Relaxed point defects in La3Ge5 (P-62m)

Each is one defect in a periodic cell, named by the atoms that it adds and removes. Nearby atoms may have rearranged, and its site needn't be the most stable one. Unless it was free, the lattice is the bulk crystal's, which may come from another functional.

One La vacancy (Ge30La17), relaxed in r2SCAN:
47
Lattice="3.5866 -6.2122 8.94 -7.1732 0 8.94 0 0 -26.82" pbc="T T T"
La -2.488 0 -22.358
Ge -5.118 0 -20.168
Ge 2.532 -4.41 -20.124
Ge -1.067 -1.838 -20.094
La 1.225 -2.137 -17.876
Ge 2.531 -4.416 -15.66
Ge -3.586 -2.023 -15.675
Ge -1.075 -1.813 -15.714
Ge -0.005 -4.138 -15.598
Ge -5.118 0 -15.611
La -2.334 -4.052 -13.415
La 1.242 -2.157 -13.414
La -5.928 -2.149 -13.392
La -2.495 0 -13.38
Ge 2.52 -4.374 -11.154
Ge -1.042 -1.865 -11.207
Ge -5.018 0 -11.166
Ge 0.006 -4.19 -11.079
Ge -3.571 -2.091 -11.147
La -2.323 -4.082 -8.941
La 1.259 -2.231 -8.939
La -2.448 0 -8.933
Ge 2.512 -4.399 -6.774
Ge 0.001 -4.189 -6.735
Ge -3.581 -2.093 -6.678
Ge -1.047 -1.876 -6.701
Ge -5.032 0 -6.721
La -2.341 -4.063 -4.452
La -2.491 0 -4.481
Ge 0.016 -4.122 -2.207
Ge -3.593 -2.066 -2.227
Ge -1.054 -1.803 -2.244
Ge -5.082 0 -2.244
La -2.361 -4.075 0.004
La -2.518 0 0.001
Ge -1.056 -1.797 2.22
Ge -5.071 0 2.196
Ge 0.005 -4.119 2.262
Ge -3.592 -2.075 2.282
La -2.344 -4.055 4.466
La -5.92 -2.16 4.465
Ge -4.629 -4.348 6.673
Ge -0.006 -4.146 6.713
Ge -3.581 -2.022 6.801
La -2.328 -3.981 8.941
La -5.91 -2.13 8.939
Ge -4.634 -4.336 11.179

One Ge vacancy (Ge29La18), relaxed in r2SCAN:
47
Lattice="3.5866 -6.2122 8.94 -7.1732 0 8.94 0 0 -26.82" pbc="T T T"
La 1.226 -2.23 -22.321
La -2.51 0 -22.32
Ge 2.547 -4.449 -20.121
Ge -1.072 -1.822 -20.105
Ge -5.15 0 -20.057
La 1.215 -2.158 -17.879
La -2.53 0 -17.876
Ge -1.182 -1.913 -15.652
Ge 0.022 -4.156 -15.643
Ge -3.754 -1.978 -15.637
La -2.361 -4.056 -13.418
La 1.212 -2.16 -13.418
La -2.53 0 -13.423
Ge 2.515 -4.39 -11.165
Ge -0.04 -4.133 -11.157
Ge -3.619 -2.082 -11.172
Ge -1.068 -1.79 -11.202
Ge -5.127 0 -11.246
La -2.363 -3.983 -8.963
La -2.517 0 -8.951
La 1.221 -2.157 -8.934
Ge -4.609 -4.427 -6.702
Ge 2.405 -4.299 -6.712
Ge -0.167 -4.235 -6.697
Ge -3.596 -2.068 -6.692
Ge -1.069 -1.825 -6.718
Ge -5.072 0 -6.729
La 1.226 -2.156 -4.478
La -2.518 0 -4.476
La -2.361 -3.982 -4.441
Ge 2.519 -4.422 -2.262
Ge -0.032 -4.13 -2.232
Ge -3.596 -2.067 -2.227
Ge -1.04 -1.763 -2.241
Ge -5.097 0 -2.244
La -2.371 -4.055 0.001
La 1.224 -2.229 -0.023
La -2.51 0 -0.008
Ge 2.517 -4.387 2.222
Ge -0.009 -4.144 2.248
Ge -3.565 -2.056 2.237
Ge -1.022 -1.785 2.238
Ge -5.036 0 2.24
La -2.374 -4.052 4.462
Ge -0.009 -4.145 6.713
Ge -3.626 -2.079 6.723
La -2.366 -4.055 8.946
